Relaxed structures: P6/mmm YSi2(10-10) on P63/mmc BaAgSb(0001)

10 cells of YSi2(10-10) on 8 of BaAgSb(0001), with [1-210] along [01-10]; the film is strained by +3.2% and −2.5% in the plane and −0.9% along its normal. The learned potential PET-MAD placed the film on the substrate, for up to three pairs of terminations. DFT then relaxed up to 6 Å on each side of the interface, with the rest of the substrate held and the rest of the film rigid, and the same atoms of each slab alone.

The interface (40 Ag, 40 Ba, 40 Sb, 80 Si and 40 Y atoms), relaxed in r2SCAN+rVV10:
240
Lattice="-7.2661 -4.1951 0 9.6881 -16.7803 0 0 0 51.2" pbc="T T F"
Ba 9.57 -16.846 6.777
Ba 7.148 -12.65 6.777
Ba 4.726 -8.455 6.777
Ba 2.304 -4.26 6.777
Sb 2.424 -18.176 8.564
Ag 2.486 -15.345 8.604
Sb 0.002 -13.981 8.564
Ag 0.064 -11.15 8.604
Sb -2.42 -9.786 8.564
Ag -2.358 -6.955 8.604
Sb -4.843 -5.591 8.564
Ag -4.78 -2.76 8.604
Ag 7.221 -15.408 8.845
Sb 4.854 -13.976 8.803
Ag 4.799 -11.213 8.845
Sb 2.432 -9.781 8.803
Ag 2.377 -7.018 8.845
Sb 0.01 -5.586 8.803
Ag -0.045 -2.823 8.845
Sb -2.412 -1.391 8.803
Ba 0.022 -16.766 11.024
Ba 4.815 -16.794 10.97
Ba -2.4 -12.571 11.024
Ba 2.393 -12.599 10.97
Ba -4.822 -8.376 11.024
Ba -0.029 -8.404 10.97
Ba -7.244 -4.181 11.024
Ba -2.451 -4.209 10.97
Ag 2.422 -18.179 13.311
Sb 2.422 -15.382 13.311
Sb 7.266 -15.382 13.311
Ag 0 -13.984 13.311
Ag 4.844 -13.984 13.311
Sb 0 -11.187 13.311
Sb 4.844 -11.187 13.311
Ag -2.422 -9.789 13.311
Ag 2.422 -9.789 13.311
Sb -2.422 -6.992 13.311
Sb 2.422 -6.992 13.311
Ag -4.844 -5.594 13.311
Ag 0 -5.594 13.311
Sb -4.844 -2.797 13.311
Sb 0 -2.797 13.311
Ag -2.422 -1.398 13.311
Ba 4.844 -16.78 15.613
Ba 2.422 -12.585 15.613
Ba 7.266 -12.585 15.613
Ba 0 -8.39 15.613
Ba 4.844 -8.39 15.613
Ba -2.422 -4.195 15.613
Ba 2.422 -4.195 15.613
Ba 0 0 15.613
Sb 2.422 -18.179 17.915
Ag 2.422 -15.382 17.915
Ag 7.266 -15.382 17.915
Sb 0 -13.984 17.915
Sb 4.844 -13.984 17.915
Ag 0 -11.187 17.915
Ag 4.844 -11.187 17.915
Sb -2.422 -9.789 17.915
Sb 2.422 -9.789 17.915
Ag -2.422 -6.992 17.915
Ag 2.422 -6.992 17.915
Sb -4.844 -5.594 17.915
Sb 0 -5.594 17.915
Ag -4.844 -2.797 17.915
Ag 0 -2.797 17.915
Sb -2.422 -1.398 17.915
Ba 4.844 -16.78 20.217
Ba 2.422 -12.585 20.217
Ba 7.266 -12.585 20.217
Ba 0 -8.39 20.217
Ba 4.844 -8.39 20.217
Ba -2.422 -4.195 20.217
Ba 2.422 -4.195 20.217
Ba 0 0 20.217
Ag 2.422 -18.179 22.519
Sb 2.422 -15.382 22.519
Sb 7.266 -15.382 22.519
Ag 0 -13.984 22.519
Ag 4.844 -13.984 22.519
Sb 0 -11.187 22.519
Sb 4.844 -11.187 22.519
Ag -2.422 -9.789 22.519
Ag 2.422 -9.789 22.519
Sb -2.422 -6.992 22.519
Sb 2.422 -6.992 22.519
Ag -4.844 -5.594 22.519
Ag 0 -5.594 22.519
Sb -4.844 -2.797 22.519
Sb 0 -2.797 22.519
Ag -2.422 -1.398 22.519
Ba 4.859 -16.776 24.828
Ba 2.433 -12.575 24.828
Ba 0.009 -8.38 24.833
Ba -2.408 -4.193 24.833
Ba 7.236 -12.603 24.893
Ba 4.813 -8.397 24.892
Ba 2.399 -4.21 24.893
Ba -0.021 -0.025 24.892
Sb 2.416 -18.197 27.049
Sb -0.018 -13.981 27.05
Ag 2.407 -15.392 27.092
Ag -0.018 -11.172 27.093
Sb -2.437 -9.783 27.091
Ag -2.42 -6.992 27.098
Sb -4.846 -5.611 27.089
Ag -4.839 -2.821 27.092
Sb 4.834 -13.99 27.177
Sb 2.4 -9.764 27.171
Sb -0.001 -5.595 27.174
Sb -2.41 -1.431 27.172
Ag 7.311 -15.371 27.276
Ag 4.877 -11.156 27.276
Ag 2.464 -6.956 27.299
Ag 0.053 -2.781 27.3
Ba 4.807 -16.863 29.257
Ba 2.333 -12.577 29.258
Ba -0.095 -8.383 29.376
Ba -2.463 -4.286 29.375
Si -3.004 -7.336 31.737
Si 0.524 -5.299 31.74
Si 2.737 -17.425 31.813
Si 6.382 -15.325 31.806
Si 0.818 -14.1 31.813
Si 4.458 -11.994 31.806
Si -1.081 -10.729 31.769
Si 2.497 -8.666 31.765
Si -4.982 -3.974 31.77
Si -1.405 -1.907 31.766
Y 9.173 -15.97 32.847
Y 5.296 -9.253 32.847
Y 3.359 -5.897 32.812
Y 1.424 -2.545 32.812
Y 7.232 -12.613 32.868
Y 5.541 -18.07 32.986
Y 3.601 -14.709 32.955
Y 1.66 -11.35 32.986
Y -0.27 -7.992 33.028
Y -2.205 -4.64 33.028
Si -3.055 -7.366 34.032
Si 0.578 -5.268 34.037
Si 2.759 -17.435 34.087
Si 6.386 -15.345 34.082
Si 0.82 -14.076 34.087
Si 4.443 -11.98 34.082
Si -1.121 -10.717 34.054
Si 2.511 -8.622 34.054
Si -4.991 -4.014 34.055
Si -1.36 -1.917 34.054
Si 8.205 -14.295 35.148
Si 6.263 -10.931 35.148
Si 4.327 -7.571 35.136
Si 2.395 -4.219 35.127
Si 0.458 -0.871 35.136
Si 4.569 -16.381 35.176
Si 2.638 -13.036 35.176
Si 0.703 -9.682 35.178
Si -1.239 -6.318 35.18
Si -3.182 -2.954 35.178
Y -2.097 -9.047 36.35
Y -4.032 -5.695 36.35
Y 3.717 -19.122 36.357
Y 7.366 -17.016 36.357
Y 1.777 -15.763 36.362
Y 5.428 -13.655 36.36
Y -0.162 -12.403 36.357
Y 3.487 -10.296 36.357
Y 1.551 -6.94 36.351
Y -0.383 -3.589 36.352
Si 4.572 -16.385 37.464
Si 8.206 -14.287 37.464
Si 2.635 -13.029 37.464
Si 6.268 -10.931 37.464
Si 0.697 -9.673 37.464
Si 4.33 -7.575 37.464
Si -1.24 -6.317 37.464
Si 2.393 -4.219 37.464
Si -3.178 -2.961 37.464
Si 0.455 -0.863 37.464
Si 2.756 -17.436 38.599
Si 6.389 -15.338 38.599
Si 0.819 -14.08 38.599
Si 4.452 -11.982 38.599
Si -1.119 -10.723 38.599
Si 2.514 -8.626 38.599
Si -3.057 -7.367 38.599
Si 0.577 -5.27 38.599
Si -4.994 -4.011 38.599
Si -1.361 -1.914 38.599
Y 5.54 -18.067 39.725
Y 9.173 -15.969 39.725
Y 3.602 -14.71 39.725
Y 7.235 -12.613 39.725
Y 1.664 -11.354 39.725
Y 5.298 -9.257 39.725
Y -0.273 -7.998 39.725
Y 3.36 -5.901 39.725
Y -2.211 -4.642 39.725
Y 1.422 -2.545 39.725
Si 2.756 -17.439 40.924
Si 6.389 -15.341 40.924
Si 0.819 -14.083 40.924
Si 4.452 -11.985 40.924
Si -1.119 -10.727 40.924
Si 2.514 -8.629 40.924
Si -3.057 -7.371 40.924
Si 0.576 -5.273 40.924
Si -4.994 -4.015 40.924
Si -1.361 -1.917 40.924
Si 4.573 -16.384 42.086
Si 8.207 -14.286 42.086
Si 2.636 -13.028 42.086
Si 6.269 -10.93 42.086
Si 0.698 -9.672 42.086
Si 4.331 -7.574 42.086
Si -1.239 -6.316 42.086
Si 2.394 -4.218 42.086
Si -3.177 -2.96 42.086
Si 0.456 -0.862 42.086
Y 3.729 -19.117 43.301
Y 7.362 -17.019 43.301
Y 1.792 -15.761 43.301
Y 5.425 -13.663 43.301
Y -0.146 -12.405 43.301
Y 3.487 -10.307 43.301
Y -2.084 -9.048 43.301
Y 1.549 -6.951 43.301
Y -4.021 -5.692 43.301
Y -0.388 -3.595 43.301
Si 4.575 -16.392 44.368
Si 8.208 -14.295 44.368
Si 2.638 -13.036 44.368
Si 6.271 -10.939 44.368
Si 0.7 -9.68 44.368
Si 4.333 -7.582 44.368
Si -1.238 -6.324 44.368
Si 2.395 -4.226 44.368
Si -3.175 -2.968 44.368
Si 0.458 -0.87 44.368

The strained slab of P6/mmm YSi2(10-10) alone (80 Si and 40 Y atoms), relaxed in r2SCAN+rVV10:
120
Lattice="-7.2661 -4.1951 0 9.6881 -16.7803 0 0 0 25.92" pbc="T T F"
Si 2.751 -17.436 6.703
Si 6.385 -15.338 6.703
Si 0.814 -14.08 6.703
Si 4.447 -11.982 6.703
Si -1.124 -10.724 6.703
Si 2.509 -8.626 6.703
Si -3.061 -7.368 6.703
Si 0.572 -5.27 6.703
Si -4.999 -4.012 6.703
Si -1.366 -1.914 6.703
Y 5.537 -18.065 7.795
Y 9.17 -15.967 7.795
Y 3.599 -14.709 7.795
Y 7.232 -12.611 7.795
Y 1.661 -11.353 7.795
Y 5.295 -9.255 7.795
Y -0.276 -7.997 7.795
Y 3.357 -5.899 7.795
Y -2.214 -4.641 7.795
Y 1.419 -2.543 7.795
Si 2.751 -17.435 8.975
Si 6.384 -15.338 8.975
Si 0.813 -14.079 8.975
Si 4.446 -11.982 8.975
Si -1.124 -10.723 8.975
Si 2.509 -8.626 8.975
Si -3.062 -7.367 8.975
Si 0.571 -5.269 8.975
Si -5 -4.011 8.975
Si -1.367 -1.913 8.975
Si 4.568 -16.387 10.087
Si 8.201 -14.29 10.087
Si 2.63 -13.031 10.087
Si 6.263 -10.934 10.087
Si 0.693 -9.675 10.087
Si 4.325 -7.578 10.087
Si -1.245 -6.319 10.087
Si 2.388 -4.221 10.087
Si -3.183 -2.963 10.087
Si 0.45 -0.865 10.087
Y 3.72 -19.114 11.29
Y 7.353 -17.016 11.29
Y 1.782 -15.757 11.29
Y 5.415 -13.66 11.29
Y -0.156 -12.401 11.29
Y 3.478 -10.304 11.29
Y -2.093 -9.045 11.29
Y 1.54 -6.948 11.29
Y -4.031 -5.689 11.29
Y -0.398 -3.592 11.29
Si 4.568 -16.385 12.395
Si 8.201 -14.287 12.395
Si 2.63 -13.029 12.395
Si 6.263 -10.931 12.395
Si 0.692 -9.673 12.395
Si 4.325 -7.575 12.395
Si -1.245 -6.317 12.395
Si 2.388 -4.219 12.395
Si -3.183 -2.961 12.395
Si 0.45 -0.863 12.395
Si 2.751 -17.436 13.53
Si 6.385 -15.338 13.53
Si 0.814 -14.08 13.53
Si 4.447 -11.982 13.53
Si -1.124 -10.724 13.53
Si 2.509 -8.626 13.53
Si -3.062 -7.368 13.53
Si 0.572 -5.27 13.53
Si -4.999 -4.012 13.53
Si -1.366 -1.914 13.53
Y 5.535 -18.067 14.656
Y 9.168 -15.969 14.656
Y 3.597 -14.711 14.656
Y 7.23 -12.613 14.656
Y 1.66 -11.355 14.656
Y 5.293 -9.257 14.656
Y -0.278 -7.999 14.656
Y 3.355 -5.901 14.656
Y -2.216 -4.642 14.656
Y 1.417 -2.545 14.656
Si 2.751 -17.439 15.855
Si 6.384 -15.342 15.855
Si 0.814 -14.083 15.855
Si 4.447 -11.986 15.855
Si -1.124 -10.727 15.855
Si 2.509 -8.63 15.855
Si -3.062 -7.371 15.855
Si 0.571 -5.274 15.855
Si -4.999 -4.015 15.855
Si -1.366 -1.917 15.855
Si 4.568 -16.384 17.016
Si 8.202 -14.287 17.016
Si 2.631 -13.028 17.016
Si 6.264 -10.93 17.016
Si 0.693 -9.672 17.016
Si 4.326 -7.574 17.016
Si -1.244 -6.316 17.016
Si 2.389 -4.218 17.016
Si -3.182 -2.96 17.016
Si 0.451 -0.862 17.016
Y 3.724 -19.117 18.232
Y 7.357 -17.019 18.232
Y 1.787 -15.761 18.232
Y 5.42 -13.663 18.232
Y -0.151 -12.405 18.232
Y 3.482 -10.307 18.232
Y -2.088 -9.049 18.232
Y 1.545 -6.951 18.232
Y -4.026 -5.693 18.232
Y -0.393 -3.595 18.232
Si 4.57 -16.392 19.298
Si 8.203 -14.295 19.298
Si 2.633 -13.036 19.298
Si 6.266 -10.939 19.298
Si 0.695 -9.68 19.298
Si 4.328 -7.583 19.298
Si -1.243 -6.324 19.298
Si 2.39 -4.227 19.298
Si -3.18 -2.968 19.298
Si 0.453 -0.871 19.298
